Relaxed structures: TiAl(101) on Al-ended V2AlC(0001) (211 MAX structure)

The metal film is strained to fit the substrate, and the learned potential PET-MAD placed it. DFT then relaxed the substrate's upper half and the film's two nearest planes, with the rest of the film rigid.

The substrate's slab alone (28 Al, 28 C and 56 V atoms), relaxed in r2SCAN+rVV10:
112
Lattice="5.7599 4.9883 0 -8.6399 9.9765 0 0 0 31.2417" pbc="T T F"
V -0.002 1.665 5.5
V -1.442 4.159 5.5
V 1.438 4.159 5.5
V 4.318 4.159 5.5
V -5.762 6.653 5.5
V -2.882 6.653 5.5
V -0.002 6.653 5.5
V 2.878 6.653 5.5
V -7.202 9.148 5.5
V -4.322 9.148 5.5
V -1.442 9.148 5.5
V 1.438 9.148 5.5
V -5.762 11.642 5.5
V -2.882 11.642 5.5
C -0.002 0.002 6.545
C -1.442 2.496 6.545
C 1.438 2.496 6.545
C -2.882 4.99 6.545
C -0.002 4.99 6.545
C 2.878 4.99 6.545
C -4.322 7.484 6.545
C -1.442 7.484 6.545
C 1.438 7.484 6.545
C -5.762 9.979 6.545
C -2.882 9.979 6.545
C -0.002 9.979 6.545
C -4.322 12.473 6.545
C -1.442 12.473 6.545
V -2.882 3.327 7.694
V -0.002 3.327 7.694
V 2.878 3.327 7.694
V -4.322 5.821 7.694
V -1.442 5.821 7.694
V 1.438 5.821 7.694
V 4.318 5.821 7.694
V -5.762 8.315 7.694
V -2.882 8.315 7.694
V -0.002 8.315 7.694
V -7.202 10.809 7.694
V -4.322 10.809 7.694
V -1.442 10.809 7.694
V -2.882 13.304 7.694
Al 0 1.663 9.853
Al -1.44 4.157 9.853
Al 1.44 4.157 9.853
Al 4.32 4.157 9.853
Al -5.76 6.651 9.853
Al -2.88 6.651 9.853
Al 0 6.651 9.853
Al 2.88 6.651 9.853
Al -7.2 9.145 9.853
Al -4.32 9.145 9.853
Al -1.44 9.145 9.853
Al 1.44 9.145 9.853
Al -5.76 11.639 9.853
Al -2.88 11.639 9.853
V -2.88 3.326 12.003
V 0 3.326 12.003
V 2.88 3.326 12.003
V -4.32 5.82 12.003
V -1.44 5.82 12.003
V 1.44 5.82 12.003
V 4.32 5.82 12.003
V -5.76 8.314 12.003
V -2.88 8.314 12.003
V 0 8.314 12.003
V -7.2 10.808 12.003
V -4.32 10.808 12.003
V -1.44 10.808 12.003
V -2.88 13.302 12.003
C 0 0 13.129
C -1.44 2.494 13.129
C 1.44 2.494 13.129
C -2.88 4.988 13.129
C 0 4.988 13.129
C 2.88 4.988 13.129
C -4.32 7.482 13.129
C -1.44 7.483 13.129
C 1.44 7.482 13.129
C -5.76 9.977 13.129
C -2.88 9.977 13.129
C 0 9.977 13.129
C -4.32 12.471 13.129
C -1.44 12.471 13.129
V 0 1.663 14.257
V -1.44 4.157 14.257
V 1.44 4.157 14.257
V 4.32 4.157 14.257
V -5.76 6.651 14.257
V -2.88 6.651 14.257
V 0 6.651 14.257
V 2.88 6.651 14.257
V -7.2 9.145 14.257
V -4.32 9.145 14.257
V -1.44 9.145 14.257
V 1.44 9.145 14.257
V -5.76 11.639 14.257
V -2.88 11.639 14.257
Al -2.879 3.327 16.409
Al 0.001 3.327 16.409
Al 2.881 3.327 16.409
Al -4.319 5.821 16.409
Al -1.439 5.821 16.409
Al 1.441 5.821 16.409
Al 4.321 5.821 16.409
Al -5.759 8.315 16.409
Al -2.879 8.315 16.409
Al 0.001 8.315 16.409
Al -7.199 10.809 16.409
Al -4.319 10.809 16.409
Al -1.439 10.809 16.409
Al -2.879 13.303 16.409

The strained film alone (28 Al and 28 Ti atoms), relaxed in r2SCAN+rVV10:
56
Lattice="5.7599 4.9883 0 -8.6399 9.9765 0 0 0 31.2417" pbc="T T F"
Al 0.772 1.137 18.701
Al 1.183 3.987 18.701
Al -3.754 4.7 18.701
Al 1.595 6.837 18.701
Al -3.343 7.55 18.701
Al -2.931 10.4 18.701
Al -2.52 13.251 18.701
Ti -1.509 2.921 18.815
Ti 3.839 5.059 18.815
Ti -1.098 5.771 18.815
Ti -0.687 8.622 18.815
Ti -5.624 9.334 18.815
Ti -0.275 11.472 18.815
Ti -5.212 12.185 18.815
Ti 0.042 2.698 21.034
Al 2.716 3.767 21.02
Al -2.221 4.479 21.02
Ti 5.391 4.835 21.034
Ti 0.453 5.548 21.034
Ti -4.484 6.261 21.034
Al 3.128 6.617 21.02
Al -1.809 7.33 21.02
Al -6.746 8.042 21.02
Ti 0.865 8.399 21.034
Ti -4.072 9.111 21.034
Al -1.398 10.18 21.02
Al -6.335 10.893 21.02
Ti -3.661 11.961 21.034
Al -1.055 1.402 23.307
Ti 1.62 2.471 23.307
Al -0.643 4.252 23.307
Ti 2.031 5.321 23.307
Ti -2.906 6.034 23.307
Al -0.232 7.103 23.307
Al -5.169 7.815 23.307
Ti 2.443 8.172 23.307
Ti -2.495 8.884 23.307
Ti -7.432 9.597 23.307
Al 0.18 9.953 23.307
Al -4.757 10.666 23.307
Ti -2.083 11.735 23.307
Al -4.346 13.516 23.307
Al 0.543 1.171 25.615
Ti -1.72 2.953 25.615
Al 0.955 4.022 25.615
Al -3.982 4.734 25.615
Ti 3.629 5.091 25.615
Ti -1.308 5.803 25.615
Al 1.366 6.872 25.615
Al -3.571 7.585 25.615
Ti -0.897 8.654 25.615
Ti -5.834 9.366 25.615
Al -3.16 10.435 25.615
Ti -0.485 11.504 25.615
Ti -5.422 12.217 25.615
Al -2.748 13.286 25.615
